Relaxed structures from a DFT study of O on N's site next to interstitial H in AlN (P63mc)

They can include metastable forms, forms that only their symmetry keeps from distorting, and reference structures, such as a clean host or a free molecule. Many lattices were held, and may come from another functional. Learned potentials proposed many of the starting structures, and made any amorphous part.

A supercell with the defect (80 Al, 1 H, 79 N and 1 O atoms, charge +1, net moment 1 μB), relaxed in HSE06:
161
Lattice="-12.4285 0 0 6.2142 -5.3817 9.9579 -1.5536 13.4542 0" pbc="T T T"
Al -12.427 1.793 0.002
Al -3.11 1.794 0.003
Al -3.111 7.174 0.001
Al -7.767 9.87 0.002
Al -4.663 9.866 0.011
Al -1.556 9.869 0.003
Al -12.426 12.559 0.002
Al -6.217 12.56 0.014
Al -3.106 12.562 0.012
N -10.875 -0.898 1.901
N -7.766 -0.899 1.899
N -4.661 -0.898 1.908
N -1.554 -0.895 1.907
N -9.32 1.787 1.893
N -6.213 1.792 1.899
N -3.108 1.793 1.902
N 0.001 1.795 1.904
N -10.874 4.489 1.91
N -7.765 4.483 1.893
N -4.66 4.485 1.899
N -1.554 4.484 1.9
N -9.325 7.173 1.91
N -6.21 7.179 1.894
N -3.108 7.177 1.901
N -0.003 7.178 1.907
N -10.874 9.867 1.9
N -7.769 9.865 1.903
N -4.661 9.868 1.906
N -1.555 9.868 1.902
Al -10.882 6.283 2.39
Al -10.874 0.895 2.487
Al -7.765 0.894 2.486
Al -4.661 0.897 2.494
Al -1.555 0.899 2.493
Al -9.312 3.577 2.464
Al -6.212 3.585 2.487
Al -3.11 3.585 2.488
Al -0.006 3.585 2.483
Al -7.755 6.275 2.465
Al -4.661 6.277 2.485
Al -1.564 6.274 2.479
Al -9.322 8.976 2.484
Al -6.213 8.971 2.49
Al -3.109 8.971 2.49
Al -0.002 8.981 2.479
Al -10.873 11.664 2.488
Al -7.768 11.661 2.493
Al -4.661 11.662 2.496
Al -1.554 11.664 2.491
O 1.516 6.301 4.336
N -9.32 -1.796 4.389
N -6.217 -1.799 4.393
N -3.106 -1.792 4.395
N 0.002 -1.794 4.39
N -7.766 0.895 4.388
N -4.661 0.897 4.394
N -1.551 0.904 4.393
N 1.553 0.899 4.389
N -9.321 3.575 4.361
N -6.218 3.589 4.39
N -3.105 3.588 4.39
N 0.013 3.611 4.39
N -7.756 6.286 4.361
N -4.657 6.276 4.387
N -1.544 6.275 4.383
N -9.333 8.947 4.389
N -6.215 8.97 4.391
N -3.104 8.968 4.39
N 0.008 8.964 4.383
Al -7.767 -0.898 4.98
Al -4.662 -0.898 4.982
Al -1.553 -0.894 4.98
Al 1.554 -0.897 4.978
Al -9.318 1.78 4.975
Al -6.214 1.793 4.981
Al -3.109 1.793 4.982
Al 0.002 1.794 4.978
Al 1.574 4.437 4.99
Al -7.769 4.485 4.973
Al -4.662 4.482 4.978
Al -1.559 4.481 4.982
Al -9.27 7.182 4.991
Al -6.2 7.18 4.975
Al -3.111 7.176 4.977
Al -0.056 7.209 4.983
Al -7.767 9.865 4.979
Al -4.659 9.869 4.98
Al -1.557 9.872 4.977
Al 1.554 9.873 4.982
H -9.362 5.406 5.808
N -6.216 -3.589 6.878
N -3.106 -3.59 6.879
N 0.005 -3.593 6.875
N 3.106 -3.586 6.878
N -7.769 -0.897 6.881
N -4.661 -0.898 6.885
N -1.552 -0.898 6.881
N 1.554 -0.896 6.877
N -6.214 1.793 6.884
N -3.108 1.793 6.885
N 0 1.797 6.878
N 3.106 1.798 6.875
N -7.763 4.483 6.89
N -4.66 4.485 6.88
N -1.556 4.485 6.878
N 1.542 4.491 6.883
N -9.332 7.184 6.884
N -6.216 7.174 6.875
N -3.102 7.173 6.875
N 0.015 7.167 6.856
Al -6.215 -1.793 7.468
Al -3.106 -1.796 7.467
Al 0.002 -1.795 7.466
Al 3.105 -1.79 7.47
Al -7.768 0.896 7.468
Al -4.661 0.895 7.471
Al -1.554 0.895 7.467
Al 1.553 0.896 7.467
Al -6.204 3.583 7.472
Al -3.11 3.587 7.47
Al -0.019 3.58 7.477
Al 3.112 3.578 7.484
Al -7.756 6.281 7.485
Al -4.658 6.279 7.467
Al -1.556 6.275 7.47
Al 1.546 6.284 7.504
Al -6.213 8.971 7.468
Al -3.105 8.969 7.466
Al 0.002 8.974 7.47
Al 3.105 8.991 7.479
N -4.662 -4.486 9.367
N -1.551 -4.486 9.365
N 1.555 -4.49 9.365
N 4.66 -4.484 9.372
N -6.215 -1.795 9.371
N -3.107 -1.795 9.371
N 0.002 -1.797 9.365
N 3.106 -1.796 9.369
N -4.662 0.898 9.382
N -1.552 0.899 9.371
N 1.554 0.897 9.366
N 4.658 0.898 9.371
N -6.215 3.59 9.374
N -3.106 3.59 9.372
N 0 3.591 9.37
N 3.103 3.59 9.373
N -7.771 6.282 9.373
N -4.66 6.281 9.367
N -1.549 6.281 9.366
N 1.552 6.281 9.381
Al -4.661 -0.904 9.947
Al -1.549 -0.9 9.949
Al -6.223 1.798 9.947
Al -3.102 1.798 9.947
Al -3.105 -3.593 9.95
Al 0.001 -3.59 9.956
Al 1.553 -0.898 9.956
Al 4.658 -0.899 9.955
Al 0.004 1.794 9.953
Al -4.66 4.489 9.957
Al -3.106 7.177 9.956
